Relaxed structures: P-3m1 MgCl2(0001) on P-4m2 Si3Ge(112) [diamond structure (110)]

11 cells of MgCl2(0001) on 3 of Si3Ge(112), with [5-4-10] along [20-1]; the film is strained by +4.3% and −2.0% in the plane and −0.5% along its normal. The learned potential PET-MAD placed the film on the substrate, for up to three pairs of terminations. DFT then relaxed up to 6 Å on each side of the interface, with the rest of the substrate held and the rest of the film rigid, and the same atoms of each slab alone.

The interface (88 Cl, 36 Ge, 12 H, 44 Mg and 108 Si atoms), relaxed in r2SCAN+rVV10:
288
Lattice="5.4703 7.7543 0 -10.9406 7.7543 0 0 0 60.48" pbc="T T F"
H -1.89 1.839 7.237
H -4.942 3.796 7.222
H 0.528 3.796 7.222
H -7.316 5.804 7.206
H -1.846 5.804 7.206
H 3.625 5.804 7.206
H -10.456 7.722 7.249
H -4.986 7.722 7.249
H 0.485 7.722 7.249
H -7.36 9.593 7.237
H -1.89 9.593 7.237
H -4.942 11.55 7.222
Si -4.063 3.798 8.43
Si 1.407 3.798 8.43
Ge -2.754 5.775 8.447
Ge 2.717 5.775 8.447
Si -4.063 11.552 8.43
Ge -2.754 13.53 8.447
Si -9.588 7.719 8.465
Si -4.117 7.719 8.465
Si 1.353 7.719 8.465
Si -8.218 9.62 8.463
Si -2.747 9.62 8.463
Si 2.723 9.62 8.463
Si -1.355 1.853 10.35
Ge 0.006 3.818 10.358
Si -6.844 5.774 10.385
Si -1.374 5.774 10.385
Si -5.474 7.686 10.378
Si -0.004 7.686 10.378
Si -6.826 9.607 10.35
Si -1.355 9.607 10.35
Ge -5.465 11.573 10.358
Ge 0.006 11.573 10.358
Si -6.844 13.529 10.385
Si -5.474 15.441 10.378
Si -4.105 3.836 12.325
Si 1.366 3.836 12.325
Si -2.733 5.747 12.306
Si 2.737 5.747 12.306
Si -9.567 7.663 12.282
Si -4.097 7.663 12.282
Si 1.374 7.663 12.282
Ge -8.206 9.629 12.301
Ge -2.736 9.629 12.301
Ge 2.735 9.629 12.301
Si -4.105 11.59 12.325
Si -2.733 13.502 12.306
Si 0 3.805 14.238
Si -6.838 5.724 14.219
Si -1.368 5.724 14.219
Ge -5.47 7.682 14.238
Ge 0 7.682 14.238
Si -5.47 11.559 14.238
Si 0 11.559 14.238
Si -6.838 13.478 14.219
Ge -5.47 15.436 14.238
Si -1.368 1.885 14.258
Si -6.838 9.64 14.258
Si -1.368 9.64 14.258
Si -4.103 3.794 16.158
Si 1.368 3.794 16.158
Ge -2.735 5.752 16.177
Ge 2.735 5.752 16.177
Si -9.573 7.71 16.196
Si -4.103 7.71 16.196
Si 1.368 7.71 16.196
Si -8.205 9.629 16.177
Si -2.735 9.629 16.177
Si 2.735 9.629 16.177
Si -4.103 11.549 16.158
Ge -2.735 13.507 16.177
Si -1.368 1.865 18.096
Ge 0 3.823 18.116
Si -6.838 5.781 18.135
Si -1.368 5.781 18.135
Si -5.47 7.7 18.116
Si 0 7.7 18.116
Si -6.838 9.619 18.096
Si -1.368 9.619 18.096
Ge -5.47 11.577 18.116
Ge 0 11.577 18.116
Si -6.838 13.535 18.135
Si -5.47 15.454 18.116
Si -9.573 7.69 20.035
Si -4.103 7.69 20.035
Si 1.368 7.69 20.035
Si -4.103 3.851 20.073
Si 1.368 3.851 20.073
Si -2.735 5.77 20.054
Si 2.735 5.77 20.054
Ge -8.205 9.648 20.054
Ge -2.735 9.648 20.054
Ge 2.735 9.648 20.054
Si -4.103 11.605 20.073
Si -2.735 13.525 20.054
Si -1.368 1.922 22.012
Si 0 3.841 21.993
Si -6.838 5.76 21.973
Si -1.368 5.76 21.973
Ge -5.47 7.718 21.993
Ge 0 7.718 21.993
Si -6.838 9.676 22.012
Si -1.368 9.676 22.012
Si -5.47 11.595 21.993
Si 0 11.595 21.993
Si -6.838 13.514 21.973
Ge -5.47 15.472 21.993
Si -4.103 3.831 23.912
Si 1.368 3.831 23.912
Ge -2.735 5.788 23.931
Ge 2.735 5.789 23.931
Si -8.205 9.666 23.931
Si -2.735 9.666 23.931
Si 2.735 9.666 23.931
Si -4.103 11.585 23.912
Ge -2.735 13.543 23.931
Si -9.573 7.746 23.951
Si -4.103 7.746 23.951
Si 1.368 7.746 23.951
Si -1.366 1.892 25.852
Ge 0.023 3.843 25.892
Si -6.83 5.804 25.893
Si -1.361 5.803 25.892
Si -5.476 7.729 25.87
Si -0.008 7.728 25.866
Si -6.837 9.649 25.853
Si -1.371 9.645 25.855
Ge -5.441 11.596 25.897
Ge 0.021 11.595 25.891
Si -6.829 13.555 25.894
Si -5.475 15.48 25.87
Si -2.789 5.812 27.796
Si 2.675 5.814 27.791
Si -9.662 7.704 27.841
Si -4.19 7.703 27.84
Si 1.275 7.703 27.834
Ge -8.247 9.636 27.82
Ge -2.767 9.632 27.833
Ge 2.692 9.633 27.818
Si -2.789 13.569 27.797
Si -4.095 3.866 27.88
Si 1.372 3.867 27.884
Si -4.09 11.62 27.893
Si -6.449 5.819 29.245
Si -0.982 5.816 29.244
Si -6.46 13.578 29.239
Si -0.939 1.869 29.276
Si -6.407 9.628 29.28
Si -0.922 9.617 29.291
Si -5.353 3.858 29.87
Si 0.108 3.858 29.871
Si -5.367 11.624 29.873
Ge -10.695 7.702 30.085
Ge -5.218 7.705 30.088
Ge 0.267 7.686 30.09
Cl -2.953 3.282 33.244
Cl 3.013 7.512 33.234
Cl -7.442 11.74 33.232
Cl 0.521 1.873 33.261
Cl -6.459 4.7 33.27
Cl 0.016 5.409 33.269
Cl -3.442 6.796 33.275
Cl -6.956 8.214 33.253
Cl -0.494 8.938 33.283
Cl -3.945 10.315 33.263
Cl -4.445 13.837 33.271
Mg -1.629 1.643 34.602
Mg 1.353 3.761 34.607
Mg -2.124 5.164 34.627
Mg -5.611 6.578 34.617
Mg 0.857 7.288 34.613
Mg -9.099 7.983 34.621
Mg -2.632 8.688 34.644
Mg -6.109 10.104 34.596
Mg 0.362 10.817 34.616
Mg -3.129 12.208 34.635
Mg -6.604 13.625 34.598
Cl -0.796 3.525 35.972
Cl -4.281 4.936 35.975
Cl 2.192 5.647 35.959
Cl -7.764 6.355 35.98
Cl -1.29 7.055 35.987
Cl 5.161 7.755 35.966
Cl -4.792 8.462 35.974
Cl 1.695 9.171 35.962
Cl -8.258 9.88 35.962
Cl -1.794 10.584 35.989
Cl -5.289 11.981 35.968
Cl 0.595 1.933 39.046
Cl -2.886 3.343 39.046
Cl -6.367 4.753 39.046
Cl 0.098 5.458 39.046
Cl -3.383 6.868 39.046
Cl 3.081 7.573 39.046
Cl -6.865 8.277 39.046
Cl -0.4 8.982 39.046
Cl -3.881 10.392 39.046
Cl -7.362 11.802 39.046
Cl -4.378 13.917 39.046
Mg -1.558 1.706 40.399
Mg 1.425 3.82 40.399
Mg -2.056 5.23 40.399
Mg -5.537 6.64 40.399
Mg 0.928 7.345 40.399
Mg -9.018 8.05 40.399
Mg -2.553 8.755 40.399
Mg -6.034 10.165 40.399
Mg 0.431 10.87 40.399
Mg -3.05 12.28 40.399
Mg -6.531 13.69 40.399
Cl -0.728 3.593 41.75
Cl -4.209 5.003 41.75
Cl 2.256 5.708 41.75
Cl -7.69 6.413 41.75
Cl -1.225 7.118 41.75
Cl 5.24 7.823 41.75
Cl -4.706 8.528 41.75
Cl 1.759 9.232 41.75
Cl -8.187 9.938 41.75
Cl -1.722 10.642 41.75
Cl -5.203 12.052 41.75
Cl 0.595 1.933 44.859
Cl -2.886 3.343 44.859
Cl -6.367 4.753 44.859
Cl 0.098 5.458 44.859
Cl -3.383 6.868 44.859
Cl 3.081 7.573 44.859
Cl -6.865 8.277 44.859
Cl -0.4 8.982 44.859
Cl -3.881 10.392 44.859
Cl -7.362 11.802 44.859
Cl -4.378 13.917 44.859
Mg -1.558 1.706 46.212
Mg 1.425 3.82 46.212
Mg -2.056 5.23 46.212
Mg -5.537 6.64 46.212
Mg 0.928 7.345 46.212
Mg -9.018 8.05 46.212
Mg -2.553 8.755 46.212
Mg -6.034 10.165 46.212
Mg 0.431 10.87 46.212
Mg -3.05 12.28 46.212
Mg -6.531 13.69 46.212
Cl -0.728 3.593 47.563
Cl -4.209 5.003 47.563
Cl 2.256 5.708 47.563
Cl -7.69 6.413 47.563
Cl -1.225 7.118 47.563
Cl 5.24 7.823 47.563
Cl -4.706 8.528 47.563
Cl 1.759 9.232 47.563
Cl -8.187 9.938 47.563
Cl -1.722 10.642 47.563
Cl -5.203 12.052 47.563
Cl 0.664 1.995 50.63
Cl -2.817 3.405 50.63
Cl -6.298 4.815 50.63
Cl 0.167 5.52 50.63
Cl -3.314 6.93 50.63
Cl 3.151 7.635 50.63
Cl -6.795 8.34 50.63
Cl -0.33 9.045 50.63
Cl -3.811 10.454 50.63
Cl -7.292 11.864 50.63
Cl -4.309 13.979 50.63
Mg -1.484 1.768 51.981
Mg 1.499 3.882 51.981
Mg -1.982 5.292 51.981
Mg -5.463 6.702 51.981
Mg 1.002 7.407 51.981
Mg -8.944 8.112 51.981
Mg -2.479 8.817 51.981
Mg -5.96 10.227 51.981
Mg 0.505 10.932 51.981
Mg -2.976 12.342 51.981
Mg -6.457 13.752 51.981
Cl -0.158 0.132 53.339
Cl -0.656 3.657 53.339
Cl -4.137 5.066 53.339
Cl 2.328 5.771 53.339
Cl -7.618 6.476 53.339
Cl -1.153 7.181 53.339
Cl -4.634 8.591 53.339
Cl 1.831 9.296 53.339
Cl -8.115 10.001 53.339
Cl -1.65 10.706 53.339
Cl -5.131 12.116 53.339

The strained slab of P-3m1 MgCl2(0001) alone (88 Cl and 44 Mg atoms), relaxed in r2SCAN+rVV10:
132
Lattice="5.4703 7.7543 0 -10.9406 7.7543 0 0 0 33.6" pbc="T T F"
Cl 0.533 1.846 6.759
Cl -2.949 3.254 6.759
Cl -6.43 4.666 6.76
Cl 0.035 5.371 6.76
Cl -3.446 6.781 6.759
Cl 3.02 7.486 6.759
Cl -6.926 8.191 6.758
Cl -0.462 8.895 6.76
Cl -3.943 10.306 6.759
Cl -7.424 11.715 6.759
Cl -4.44 13.83 6.76
Mg -1.622 1.621 8.12
Mg 1.362 3.736 8.12
Mg -2.121 5.144 8.12
Mg -5.601 6.556 8.121
Mg 0.865 7.26 8.12
Mg -9.081 7.965 8.121
Mg -2.617 8.67 8.12
Mg -6.098 10.08 8.12
Mg 0.367 10.785 8.12
Mg -3.115 12.194 8.121
Mg -6.595 13.604 8.121
Cl -0.786 3.507 9.471
Cl -4.269 4.917 9.472
Cl 2.198 5.622 9.472
Cl -7.749 6.326 9.472
Cl -1.284 7.032 9.47
Cl 5.181 7.737 9.471
Cl -4.765 8.443 9.472
Cl 1.7 9.148 9.471
Cl -8.246 9.852 9.472
Cl -1.781 10.557 9.471
Cl -5.262 11.967 9.472
Cl 0.613 1.922 12.548
Cl -2.868 3.332 12.548
Cl -6.349 4.742 12.548
Cl 0.116 5.447 12.548
Cl -3.365 6.857 12.548
Cl 3.099 7.562 12.548
Cl -6.846 8.266 12.548
Cl -0.382 8.971 12.548
Cl -3.863 10.381 12.548
Cl -7.344 11.791 12.548
Cl -4.36 13.906 12.548
Mg -1.54 1.695 13.901
Mg 1.444 3.809 13.901
Mg -2.038 5.219 13.901
Mg -5.519 6.629 13.901
Mg 0.946 7.334 13.901
Mg -9 8.039 13.901
Mg -2.535 8.744 13.901
Mg -6.016 10.154 13.901
Mg 0.449 10.859 13.901
Mg -3.032 12.269 13.901
Mg -6.513 13.679 13.901
Cl -0.71 3.582 15.252
Cl -4.191 4.992 15.252
Cl 2.274 5.697 15.252
Cl -7.672 6.402 15.252
Cl -1.207 7.107 15.252
Cl 5.258 7.812 15.252
Cl -4.688 8.517 15.252
Cl 1.777 9.222 15.252
Cl -8.169 9.927 15.252
Cl -1.704 10.631 15.252
Cl -5.185 12.041 15.252
Cl 0.613 1.922 18.361
Cl -2.868 3.332 18.361
Cl -6.349 4.742 18.361
Cl 0.116 5.447 18.361
Cl -3.365 6.857 18.361
Cl 3.099 7.562 18.361
Cl -6.846 8.266 18.361
Cl -0.382 8.971 18.361
Cl -3.863 10.381 18.361
Cl -7.344 11.791 18.361
Cl -4.36 13.906 18.361
Mg -1.54 1.695 19.714
Mg 1.444 3.809 19.714
Mg -2.038 5.219 19.714
Mg -5.519 6.629 19.714
Mg 0.946 7.334 19.714
Mg -9 8.039 19.714
Mg -2.535 8.744 19.714
Mg -6.016 10.154 19.714
Mg 0.449 10.859 19.714
Mg -3.032 12.269 19.714
Mg -6.513 13.679 19.714
Cl -0.71 3.582 21.065
Cl -4.191 4.992 21.065
Cl 2.274 5.697 21.065
Cl -7.672 6.402 21.065
Cl -1.207 7.107 21.065
Cl 5.258 7.812 21.065
Cl -4.688 8.517 21.065
Cl 1.777 9.222 21.065
Cl -8.169 9.927 21.065
Cl -1.704 10.631 21.065
Cl -5.185 12.041 21.065
Cl 0.682 1.984 24.132
Cl -2.799 3.394 24.132
Cl -6.28 4.804 24.132
Cl 0.185 5.509 24.132
Cl -3.296 6.919 24.132
Cl 3.169 7.624 24.132
Cl -6.777 8.329 24.132
Cl -0.312 9.034 24.132
Cl -3.793 10.444 24.132
Cl -7.274 11.853 24.132
Cl -4.291 13.968 24.132
Mg -1.466 1.756 25.483
Mg 1.517 3.871 25.483
Mg -1.964 5.281 25.483
Mg -5.445 6.691 25.483
Mg 1.02 7.396 25.483
Mg -8.926 8.101 25.483
Mg -2.461 8.806 25.483
Mg -5.942 10.216 25.483
Mg 0.523 10.921 25.483
Mg -2.958 12.331 25.483
Mg -6.439 13.741 25.483
Cl -0.14 0.121 26.841
Cl -0.638 3.646 26.841
Cl -4.119 5.055 26.841
Cl 2.346 5.76 26.841
Cl -7.6 6.465 26.841
Cl -1.135 7.17 26.841
Cl -4.616 8.58 26.841
Cl 1.849 9.285 26.841
Cl -8.097 9.99 26.841
Cl -1.632 10.695 26.841
Cl -5.113 12.105 26.841
